Relaxed surfaces of RuRh6Te8 (P-3m1)

Miller indices refer to the conventional cell with roughly a = 7.9 Å, c = 5.5 Å. A slab's termination, or an adsorbate's site, needn't be the most stable one. Unless it was free, the lattice is the bulk crystal's, which may come from another functional.

A (10-10) slab (12 Rh, 2 Ru and 16 Te atoms), relaxed in r2SCAN+rVV10 with the first 11 atoms held:
30
Lattice="5.6673 0 0 0 7.9654 0 0 0 27.0733" pbc="T T F"
Rh 0 1.991 11.802
Rh 2.834 1.991 11.802
Rh 0 5.974 11.802
Rh 2.834 5.974 11.802
Te 4.241 0 12.952
Te 4.217 3.983 12.965
Te 1.45 2.003 14.108
Te 1.45 5.963 14.108
Rh 0 0 15.251
Rh 2.834 0 15.251
Ru 2.834 3.983 15.251
Te 1.608 2.065 7.307
Te 1.608 5.9 7.307
Ru 2.683 0 8.544
Rh 0.109 3.983 8.495
Rh 2.905 3.983 8.57
Te 4.306 1.952 9.452
Te 4.306 6.013 9.452
Te 1.417 0 10.693
Te 1.447 3.983 10.706
Te 4.207 2.008 16.331
Te 4.207 5.958 16.331
Te 1.472 0 17.592
Te 1.541 3.983 17.583
Rh 0.022 2.031 18.454
Rh 0.022 5.934 18.454
Rh 2.93 1.972 18.604
Rh 2.93 5.993 18.604
Te 4.448 0 19.774
Te 4.324 3.983 19.774

A (10-11) slab (18 Rh, 3 Ru and 24 Te atoms), relaxed in r2SCAN+rVV10 with the first 15 atoms held:
45
Lattice="7.9654 0 0 -3.9827 8.9277 0 0 0 26.0682" pbc="T T F"
Te 1.98 0.037 11.589
Te 5.985 0.037 11.589
Ru 0 1.799 11.932
Rh 3.983 1.799 11.932
Rh -1.991 6.263 11.932
Rh 1.991 6.263 11.932
Te 1.98 3.56 12.276
Te 5.985 3.56 12.276
Te 0 6.285 13.791
Te 3.983 6.28 13.764
Rh 3.983 3.598 14.122
Rh -1.991 8.061 14.122
Rh 1.991 8.061 14.122
Te 0 0.91 14.453
Te 3.983 0.915 14.479
Te -2.007 5.071 7.1
Te 2.007 5.071 7.1
Rh 0 6.804 7.606
Te -1.985 8.612 7.672
Te 1.985 8.612 7.672
Rh 1.918 2.347 7.917
Rh 6.048 2.347 7.917
Ru 3.983 6.811 7.85
Te 3.983 2.588 9.341
Te 0 2.65 9.483
Rh 2.162 4.546 9.719
Rh 5.804 4.546 9.719
Rh 0 8.798 9.729
Te 0 6.183 10.065
Te 3.983 6.378 10.249
Te 1.956 3.517 15.881
Te 6.01 3.517 15.881
Ru 0 5.215 16.224
Rh 3.983 5.219 16.433
Rh 1.734 0.92 16.562
Rh 6.232 0.92 16.562
Te -1.978 7.077 16.555
Te 1.978 7.077 16.555
Rh 3.983 7.59 17.997
Te 3.983 1.031 18.132
Rh 2.35 3.133 18.348
Rh 5.615 3.133 18.348
Te 0 1.208 18.564
Te 0 4.484 18.773
Te 3.983 5.049 19.075

A (20-21) slab (24 Rh, 4 Ru and 32 Te atoms), relaxed in r2SCAN+rVV10 with the first 18 atoms held:
60
Lattice="7.9654 0 0 -3.9827 13.2687 0 0 0 26.7366" pbc="T T F"
Rh 3.983 4.841 11.887
Rh -1.991 11.475 11.887
Rh 1.991 11.475 11.887
Te 0 2.414 13.086
Te 3.983 2.427 13.109
Te -1.98 9.038 13.103
Te 1.98 9.038 13.103
Rh 1.991 0.627 13.36
Rh 5.974 0.627 13.36
Ru 0 7.262 13.36
Rh 3.983 7.262 13.36
Te 1.98 5.485 13.617
Te 5.985 5.485 13.617
Te 0 12.11 13.634
Te 3.983 12.096 13.611
Rh 1.991 3.048 14.833
Rh 5.974 3.048 14.833
Rh 3.983 9.682 14.833
Te -1.895 11.707 7.175
Te 1.895 11.707 7.175
Te -2.053 8.332 7.666
Te 2.053 8.332 7.666
Rh 0 10.083 7.943
Ru 3.983 10.225 8.001
Rh 0 12.854 8.881
Rh 2.047 6.398 9.498
Rh 5.918 6.398 9.498
Te 2 3.89 9.934
Te 5.965 3.89 9.934
Rh -2.042 9.094 10.211
Rh 2.042 9.094 10.211
Te 0 10.802 10.333
Te 3.983 10.986 10.29
Te 2.007 0.534 10.49
Te 5.958 0.534 10.49
Rh 3.983 2.232 10.543
Ru 0 2.327 10.58
Te 0 7.212 10.748
Te 3.983 7.318 10.776
Te 2.035 0.632 16.027
Te 5.93 0.632 16.027
Te 0 7.188 16.029
Te 3.983 7.243 16.126
Rh 2.031 5.48 16.247
Rh 5.935 5.48 16.247
Ru 0 12.039 16.221
Rh 3.983 12.041 16.299
Te -1.941 10.328 16.392
Te 1.941 10.328 16.392
Te 3.983 3.645 16.585
Te 0 3.856 16.894
Rh 0 1.312 17.347
Rh -1.924 8.052 17.581
Rh 1.924 8.052 17.581
Rh -2.055 10.519 18.889
Rh 2.055 10.519 18.889
Te 0 12.198 18.93
Te 3.983 12.391 18.98
Te 3.983 8.632 19.315
Te 0 8.832 19.398

A (02-21) slab (24 Rh, 4 Ru and 32 Te atoms), relaxed in r2SCAN+rVV10 with the first 26 atoms held:
60
Lattice="7.9654 0 0 3.9827 13.2687 0 0 0 26.2054" pbc="T T F"
Te 3.983 0.023 11.389
Te 7.965 0.05 11.39
Te 5.985 6.674 11.407
Te 9.946 6.674 11.407
Rh 3.983 4.841 11.63
Rh 5.974 11.475 11.63
Rh 9.957 11.475 11.63
Te 1.98 3.008 11.852
Te 5.985 3.008 11.852
Te 7.965 9.632 11.869
Te 3.983 9.659 11.87
Rh 1.991 0.627 13.103
Rh 5.974 0.627 13.103
Rh 3.983 7.262 13.103
Ru 7.965 7.262 13.103
Te 3.983 4.864 14.335
Te 7.965 4.891 14.337
Te 5.985 11.515 14.353
Te 9.946 11.515 14.353
Rh 1.991 3.048 14.576
Rh 5.974 3.048 14.576
Rh 3.983 9.682 14.576
Te 3.983 1.205 14.815
Te 7.965 1.232 14.816
Te 5.985 7.849 14.799
Te 9.946 7.849 14.799
Te 5.976 11.722 8.152
Te 9.954 11.722 8.152
Te 7.965 8.271 8.261
Te 3.983 8.368 8.413
Te 2.012 1.856 8.497
Te 5.953 1.856 8.497
Te 7.965 4.776 8.658
Te 3.983 4.886 8.827
Rh 3.983 0.087 8.89
Rh 6.031 6.559 8.921
Rh 9.9 6.559 8.921
Rh 7.965 10.627 9.365
Ru 3.983 11.189 9.692
Rh 3.983 2.519 10.162
Ru 7.965 2.456 10.176
Rh 5.873 9.028 10.241
Rh 10.058 9.028 10.241
Rh 3.983 12.149 15.99
Ru 7.965 12.137 16.052
Rh 1.93 5.493 16.152
Rh 6.036 5.493 16.152
Rh 7.965 1.426 17.322
Te 2.015 3.08 17.256
Te 5.95 3.08 17.256
Rh 6.074 7.994 17.341
Rh 9.857 7.994 17.341
Te 3.983 9.699 17.301
Te 7.965 9.888 17.487
Te 7.965 6.171 17.844
Te 5.96 12.809 17.76
Te 9.971 12.809 17.76
Te 3.983 6.315 17.872
Rh 5.852 10.469 18.749
Rh 10.079 10.469 18.749
